Relaxed structures: BiClTe on TeO2

In the stack, the two sheets are strained by up to about 3% to share a cell.

The stack (Bi15Cl15O64Te47), relaxed in r2SCAN+rVV10:
141
Lattice="15.274 0 0 0.8284 15.2515 0 0 0 24.6312" pbc="T T F"
O 2.442 0.893 7.005
O 10.08 0.893 7.006
O 4.843 2.39 7.005
O 12.48 2.391 7.005
O 6.468 4.705 7.006
O 14.105 4.706 7.005
O 1.232 6.204 7.005
O 8.868 6.203 7.004
O 2.857 8.518 7.006
O 10.494 8.519 7.003
O 5.256 10.016 7.005
O 12.894 10.018 7.005
O 6.883 12.332 7.004
O 14.52 12.332 7.007
O 1.645 13.829 7.006
O 9.283 13.83 7.005
Te 8.637 8.02 7.55
Te 0.586 0.392 7.554
Te 8.222 0.394 7.552
Te 4.242 0.564 7.553
Te 11.879 0.564 7.554
Te 4.611 4.206 7.552
Te 12.247 4.206 7.553
Te 0.631 4.377 7.552
Te 8.269 4.376 7.551
Te 1.001 8.019 7.554
Te 4.658 8.187 7.552
Te 12.295 8.19 7.551
Te 5.027 11.831 7.551
Te 12.662 11.832 7.554
Te 1.046 12.001 7.554
Te 8.683 12.003 7.553
O 7.641 2.628 8.641
O 15.278 2.632 8.64
O 2.836 3.669 8.638
O 10.472 3.674 8.645
O 4.03 6.446 8.642
O 11.67 6.443 8.639
O 6.857 7.491 8.64
O 14.498 7.482 8.641
O 8.053 10.257 8.641
O 15.694 10.262 8.645
O 3.246 11.303 8.642
O 10.89 11.301 8.642
O 4.438 14.072 8.64
O 12.081 14.071 8.645
O 7.28 15.114 8.639
O 14.914 15.112 8.645
O 1.192 0.139 9.338
O 8.828 0.139 9.337
O 4.02 1.181 9.336
O 11.661 1.182 9.338
O 5.215 3.951 9.336
O 12.853 3.954 9.336
O 0.41 4.995 9.336
O 8.051 4.992 9.334
O 1.605 7.766 9.338
O 9.241 7.769 9.332
O 4.438 8.805 9.335
O 12.076 8.807 9.334
O 5.631 11.58 9.334
O 13.269 11.58 9.338
O 0.827 12.621 9.339
O 8.463 12.619 9.336
Te 7.42 3.25 10.421
Te 15.053 3.255 10.418
Te 3.443 3.416 10.418
Te 11.081 3.417 10.424
Te 3.807 7.068 10.421
Te 11.442 7.065 10.418
Te 7.466 7.231 10.419
Te 15.101 7.232 10.422
Te 7.832 10.875 10.421
Te 15.468 10.882 10.425
Te 3.855 11.044 10.42
Te 11.495 11.043 10.423
Te 4.219 14.692 10.42
Te 11.859 14.689 10.425
Te 7.888 14.855 10.419
Te 15.522 14.854 10.424
O 6.024 14.358 10.948
O 6.822 1.418 10.974
O 14.464 1.421 10.973
O 1.58 2.929 10.967
O 9.219 2.914 10.972
O 3.204 5.233 10.954
O 10.847 5.235 10.973
O 5.605 6.734 10.978
O 13.244 6.733 10.975
O 7.236 9.047 10.979
O 14.854 9.052 10.953
O 1.994 10.546 10.981
O 9.638 10.537 10.959
O 3.628 12.86 10.979
O 11.251 12.861 10.973
O 13.661 14.352 10.975
Te 13.228 0.842 14.23
Te 2.093 1.847 14.229
Te 6.211 2.878 14.233
Te 10.346 3.889 14.244
Te 14.476 4.907 14.223
Te 3.328 5.929 14.246
Te 7.46 6.939 14.244
Te 11.589 7.962 14.233
Te 15.725 8.969 14.24
Te 4.571 9.987 14.23
Te 8.692 11.012 14.244
Te 12.832 12.024 14.223
Te 1.678 13.04 14.22
Te 5.804 14.051 14.245
Te 9.934 15.077 14.222
Bi 0.309 0.17 16.003
Bi 4.435 1.18 16.013
Bi 8.567 2.205 16.002
Bi 12.693 3.22 16.01
Bi 1.55 4.235 16.004
Bi 5.673 5.253 16.013
Bi 9.808 6.272 16.012
Bi 13.941 7.292 16.003
Bi 2.788 8.303 16.019
Bi 6.919 9.325 16.01
Bi 11.051 10.346 16.005
Bi 15.18 11.356 16.006
Bi 4.028 12.374 16.005
Bi 8.155 13.388 16.015
Bi 12.291 14.41 15.998
Cl 6.786 0.517 17.639
Cl 10.911 1.53 17.635
Cl 15.048 2.549 17.639
Cl 3.895 3.571 17.636
Cl 8.029 4.581 17.637
Cl 12.154 5.602 17.639
Cl 1.003 6.612 17.634
Cl 5.14 7.634 17.644
Cl 9.263 8.653 17.636
Cl 13.387 9.662 17.633
Cl 2.239 10.689 17.644
Cl 6.371 11.702 17.638
Cl 10.501 12.71 17.635
Cl 14.624 13.733 17.636
Cl 3.484 14.751 17.638
